Relaxed structures: P42/mnm IrO2(100) on Fd-3m C(110)

2 cells of IrO2(100) on 3 of C(110), with [010] along [1-1-2]; the film is strained by −2.4% and −2.5% in the plane and +3.3% along its normal. The learned potential PET-MAD placed the film on the substrate, for up to three pairs of terminations. DFT then relaxed up to 6 Å on each side of the interface, with the rest of the substrate held and the rest of the film rigid, and the same atoms of each slab alone.

The interface (66 C, 6 H, 12 Ir and 24 O atoms), relaxed in r2SCAN+rVV10:
108
Lattice="2.5165 3.5588 0 -5.0329 3.5588 0 0 0 40.96" pbc="T T F"
H -0.001 1.197 6.508
H -3.775 3.25 6.509
H -1.259 3.25 6.509
H 1.258 3.25 6.509
H -2.518 4.755 6.508
H -0.001 4.755 6.508
C -2.517 1.797 7.42
C 0 1.797 7.42
C -1.258 2.65 7.42
C 1.258 2.65 7.42
C -2.517 5.356 7.42
C -1.258 6.209 7.42
C 0 0.886 8.648
C -3.775 3.561 8.648
C -1.259 3.561 8.648
C 1.258 3.561 8.648
C -2.517 4.444 8.648
C 0 4.444 8.648
C 0 1.778 9.904
C -1.259 2.669 9.904
C 1.258 2.669 9.904
C -2.516 5.337 9.904
C 0 5.337 9.904
C -1.259 6.228 9.904
C 0 0.89 11.158
C -3.775 3.559 11.158
C -1.258 3.559 11.158
C 1.258 3.559 11.158
C -2.517 4.449 11.158
C 0 4.449 11.158
C -2.516 1.779 12.417
C 0 1.779 12.417
C -3.775 2.669 12.417
C -1.258 2.669 12.417
C 1.258 2.669 12.417
C -2.517 5.338 12.417
C 0 0.89 13.675
C -3.775 3.559 13.675
C -1.258 3.559 13.675
C 1.258 3.559 13.675
C -2.517 4.449 13.675
C 0 4.449 13.675
C -2.516 1.779 14.933
C 0 1.779 14.933
C -3.775 2.669 14.933
C -1.258 2.669 14.933
C 1.258 2.669 14.933
C -2.517 5.338 14.933
C 0 0.89 16.191
C -3.775 3.559 16.191
C -1.258 3.559 16.191
C 1.258 3.559 16.191
C -2.517 4.449 16.191
C 0 4.449 16.191
C 0.001 1.775 17.433
C 1.256 2.666 17.449
C -1.253 6.222 17.445
C -2.511 1.781 17.46
C -1.25 2.666 17.451
C -2.511 5.337 17.456
C -0.002 0.883 18.661
C -3.777 3.608 18.703
C -1.245 3.553 18.721
C 1.256 3.559 18.723
C -2.51 4.424 18.721
C 0.004 4.433 18.747
C -1.265 6.183 19.801
C -0.002 1.72 19.898
C -2.573 1.864 19.941
C 1.275 2.604 19.905
C -2.485 5.387 19.893
C -1.218 2.638 19.967
O 0.084 0.94 21.007
O -0.88 3.275 21.181
Ir -1.347 5.121 21.661
Ir 1.257 3.268 21.893
O 0.344 4.783 22.838
O -2.076 6.599 22.791
O 0.42 2.221 23.295
O -2.129 4.027 23.269
Ir -1.351 2.416 24.14
Ir -3.851 4.197 24.185
O -0.59 0.834 25.051
O -3.095 2.609 25.061
O -0.599 3.505 25.593
O -3.114 5.282 25.611
Ir 1.159 3.32 26.475
Ir -1.354 5.098 26.479
O 0.404 4.918 27.352
O -2.113 6.697 27.352
O 0.403 2.251 27.924
O -2.113 4.03 27.924
Ir -1.361 2.43 28.793
Ir -3.877 4.21 28.793
O -0.616 0.815 29.653
O -3.133 2.594 29.653
O -0.62 3.479 30.257
O -3.136 5.259 30.257
Ir 1.159 3.326 31.119
Ir -1.358 5.105 31.119
O 0.446 4.989 31.93
O -2.07 6.768 31.93
O 0.415 2.28 32.583
O -2.101 4.059 32.583
Ir -1.387 2.401 33.447
Ir -3.903 4.18 33.447
O -0.439 1.072 34.474
O -2.956 2.851 34.474

The strained slab of P42/mnm IrO2(100) alone (12 Ir and 24 O atoms), relaxed in r2SCAN+rVV10:
36
Lattice="2.5165 3.5588 0 -5.0329 3.5588 0 0 0 26.88" pbc="T T F"
O -0.535 3.689 6.713
O -3.051 5.469 6.713
Ir 1.13 3.374 7.631
Ir -1.386 5.154 7.631
O -2.074 1.512 8.441
O -4.591 3.292 8.441
O 0.472 2.444 9.209
O -2.044 4.224 9.209
Ir -1.37 2.509 9.949
Ir -3.886 4.288 9.949
O -0.636 0.876 10.803
O -3.153 2.656 10.803
O -0.632 3.552 11.444
O -3.149 5.332 11.443
Ir 1.146 3.398 12.285
Ir -1.371 5.177 12.285
O 0.394 5.004 13.156
O -2.122 6.783 13.156
O 0.394 2.337 13.728
O -2.122 4.116 13.728
Ir -1.37 2.516 14.596
Ir -3.886 4.296 14.596
O -0.625 0.9 15.456
O -3.142 2.68 15.456
O -0.629 3.565 16.06
O -3.145 5.345 16.06
Ir 1.149 3.412 16.922
Ir -1.367 5.191 16.922
O -2.079 1.516 17.733
O -4.596 3.295 17.733
O 0.406 2.366 18.386
O -2.11 4.145 18.386
Ir -1.396 2.486 19.25
Ir -3.913 4.266 19.25
O -0.449 1.157 20.277
O -2.965 2.937 20.277
